Relaxed structures: Pnma ThS2(011) on R-3m LaSb5O12(10-14)

1 cell of ThS2(011) on 1 of LaSb5O12(10-14), with [100] along [1-210]; the film is strained by +4.2% and +0.2% in the plane and −2.3% along its normal. The learned potential PET-MAD placed the film on the substrate, for up to three pairs of terminations. DFT then relaxed up to 6 Å on each side of the interface, with the rest of the substrate held and the rest of the film rigid, and the same atoms of each slab alone.

The interface (6 La, 72 O, 48 S, 30 Sb and 24 Th atoms), relaxed in r2SCAN+rVV10:
180
Lattice="7.285 0 0 0 10.0328 0 0 0 57.6" pbc="T T F"
O 6.77 6.853 6.697
Sb 1.395 6.345 6.981
O 0.045 0.133 7.598
Sb 0.007 2.056 7.666
O 6.149 7.578 7.782
O 1.693 7.929 8.031
O 1.347 5.138 8.569
O 5.78 2.18 8.928
Sb 0.101 8.704 8.896
O 1.456 2.24 8.972
O 5.606 5.07 8.967
La 3.761 3.837 9.177
O 3.626 1.197 9.931
Sb 7.187 5.265 10.076
O 5.926 9.453 10.067
O 1.364 9.505 10.204
O 0.037 7.252 10.282
Sb 5.441 1.246 10.666
Sb 1.82 1.316 10.705
O 3.579 5.37 11.071
Sb 3.642 7.369 11.072
O 4.994 3.119 11.255
O 2.269 3.16 11.257
O 7.256 1.448 11.418
O 5.054 0.375 12.403
O 5.095 7.429 12.403
O 2.218 7.477 12.431
La 0.008 8.916 12.384
O 2.187 0.461 12.461
Sb 3.637 3.921 12.454
O 0 6.421 13.403
O 2.272 4.724 13.606
O 5.013 4.724 13.606
Sb 3.642 0.519 13.81
O 3.642 2.501 13.809
Sb 1.821 6.568 14.152
Sb 5.464 6.568 14.152
O 0 0.602 14.494
Sb 0 2.583 14.493
O 1.371 8.411 14.697
O 5.914 8.411 14.697
O 3.642 6.715 14.9
O 1.438 2.691 15.852
O 5.847 2.691 15.852
La 3.642 4.196 15.871
O 1.438 5.702 15.889
O 5.847 5.702 15.889
Sb 0 9.213 15.871
O 3.642 1.678 16.841
O 1.371 10.014 17.045
O 5.914 10.014 17.045
Sb 0 5.809 17.248
O 0 7.791 17.247
Sb 1.821 1.825 17.59
Sb 5.464 1.825 17.59
O 3.642 5.891 17.933
Sb 3.642 7.873 17.931
O 2.272 3.668 18.135
O 5.013 3.668 18.135
O 0 1.972 18.338
O 2.204 0.959 19.328
O 5.081 0.959 19.328
Sb 3.642 4.47 19.309
O 2.204 7.98 19.29
O 5.081 7.98 19.29
La 0 9.486 19.309
O 0 6.968 20.279
O 2.272 5.271 20.483
O 5.013 5.271 20.483
Sb 3.642 1.066 20.687
O 3.642 3.048 20.685
Sb 1.821 7.114 21.028
Sb 5.464 7.114 21.028
O 0 1.149 21.371
Sb 0 3.13 21.37
O 1.371 8.958 21.573
O 5.914 8.958 21.573
O 3.642 7.261 21.777
O 1.462 3.216 22.689
Sb 0.002 9.762 22.733
O 5.883 3.264 22.772
La 3.664 4.771 22.787
O 1.435 6.224 22.757
O 5.854 6.275 22.779
O 3.663 2.221 23.745
O 1.378 0.529 23.888
O 5.938 0.535 23.914
Sb 0.019 6.351 24.108
O 0.101 8.338 24.141
Sb 1.814 2.373 24.431
Sb 5.471 2.385 24.506
O 2.244 4.215 24.946
O 3.651 6.455 24.924
O 4.981 4.224 25.074
Sb 3.745 8.441 25.122
O 0.004 2.477 25.23
O 2.182 1.475 26.143
La 0.077 9.995 26.092
O 5.134 1.367 26.219
Sb 3.513 4.974 26.253
O 5.368 8.5 26.256
O 2.535 8.566 26.7
O 2.058 5.781 27.267
Sb 3.643 1.562 27.482
O 3.791 3.479 27.454
O 4.541 6.041 27.586
Sb 6.145 7.166 27.789
Th 2.637 7.359 28.603
S 0.697 9.566 29.031
O 4.903 8.115 29.062
S 2.749 3.986 29.922
S 5.264 1.381 30.022
S 7.002 6.098 29.964
Th 2.418 1.262 30.682
Th 5.975 8.591 31.129
Th 5.629 3.85 31.259
S 3.125 8.758 31.326
S 1.366 3.78 31.466
S 0.355 0.58 32.484
S 4.314 5.811 32.526
S 3.918 2.211 32.98
S 0.607 7.092 33.098
S 6.786 3.898 33.766
S 5.119 9.031 33.828
Th 2.286 4.433 34.143
Th 2.283 9.261 34.117
Th 5.994 1.436 34.996
Th 5.948 6.454 34.993
S 1.544 1.863 35.221
S 3.113 6.88 35.22
S 4.356 3.741 36.136
S 0.304 8.76 36.14
S 3.949 0.098 36.725
S 0.71 5.121 36.72
S 6.76 1.974 37.641
S 5.184 6.99 37.639
Th 2.306 2.401 37.862
Th 2.356 7.418 37.864
Th 5.948 4.467 38.743
Th 5.994 9.482 38.747
S 3.113 4.893 38.97
S 1.544 9.909 38.972
S 4.356 1.755 39.886
S 0.304 6.774 39.89
S 0.71 3.134 40.47
S 3.949 8.144 40.475
S 5.184 5.004 41.389
S 6.76 10.02 41.391
Th 2.306 0.414 41.612
Th 2.356 5.432 41.614
Th 5.948 2.481 42.493
Th 5.994 7.495 42.497
S 3.113 2.907 42.72
S 1.544 7.922 42.722
S 0.304 4.787 43.64
S 4.356 9.801 43.636
S 0.71 1.147 44.22
S 3.949 6.158 44.225
S 5.184 3.017 45.14
S 6.76 8.033 45.141
Th 2.356 3.445 45.364
Th 2.306 8.46 45.363
Th 5.842 0.538 46.197
Th 6.102 5.552 46.2
S 3.026 0.898 46.466
S 1.633 5.916 46.469
S 0.257 2.794 47.386
S 4.406 7.803 47.387
S 4.171 4.214 47.827
S 0.486 9.237 47.825
S 4.893 1.138 48.955
S 7.055 6.153 48.963
Th 2.053 1.064 49.18
Th 2.608 6.078 49.182
Th 6.234 3.586 49.807
Th 5.713 8.609 49.807
S 1.673 3.667 50.436
S 2.991 8.687 50.43
S 7.237 0.762 50.943
S 4.706 5.77 50.942

The strained slab of Pnma ThS2(011) alone (48 S and 24 Th atoms), relaxed in r2SCAN+rVV10:
72
Lattice="7.285 0 0 0 10.0328 0 0 0 34.56" pbc="T T F"
S 3.575 4.211 6.494
S 1.064 9.228 6.491
S 5.289 1.257 7.026
S 6.636 6.274 7.026
Th 2.563 1.338 7.616
Th 2.077 6.355 7.615
Th 5.677 3.845 8.238
Th 6.248 8.862 8.238
S 1.221 3.774 8.455
S 3.421 8.791 8.457
S 0.519 0.683 9.607
S 4.121 5.699 9.606
S 3.888 2.125 10.053
S 0.752 7.143 10.052
S 6.661 4.006 10.959
S 5.263 9.024 10.959
Th 2.195 4.341 11.209
Th 2.444 9.357 11.21
Th 5.985 1.458 12.097
Th 5.939 6.476 12.093
S 1.535 1.885 12.322
S 3.104 6.902 12.32
S 4.347 3.764 13.236
S 0.295 8.783 13.24
S 3.94 0.121 13.825
S 0.701 5.143 13.82
S 6.751 1.996 14.741
S 5.175 7.013 14.74
Th 2.297 2.423 14.963
Th 2.347 7.441 14.964
Th 5.939 4.489 15.844
Th 5.985 9.504 15.847
S 3.104 4.916 16.07
S 1.535 9.931 16.072
S 4.347 1.777 16.987
S 0.295 6.796 16.99
S 0.701 3.156 17.571
S 3.94 8.167 17.576
S 6.751 0.009 18.492
S 5.175 5.026 18.49
Th 2.297 0.436 18.713
Th 2.347 5.454 18.715
Th 5.939 2.503 19.594
Th 5.985 7.518 19.598
S 3.104 2.929 19.821
S 1.535 7.944 19.822
S 0.295 4.809 20.741
S 4.347 9.823 20.737
S 0.701 1.17 21.321
S 3.94 6.18 21.326
S 5.175 3.04 22.24
S 6.751 8.056 22.242
Th 2.347 3.467 22.465
Th 2.297 8.483 22.463
Th 5.833 0.561 23.298
Th 6.093 5.575 23.301
S 3.017 0.921 23.566
S 1.624 5.939 23.57
S 0.248 2.817 24.486
S 4.397 7.825 24.487
S 4.162 4.236 24.928
S 0.477 9.26 24.925
S 4.884 1.16 26.056
S 7.046 6.175 26.063
Th 2.044 1.087 26.28
Th 2.599 6.1 26.283
Th 6.225 3.609 26.908
Th 5.704 8.632 26.907
S 1.664 3.689 27.536
S 2.982 8.71 27.53
S 7.228 0.785 28.043
S 4.697 5.792 28.043
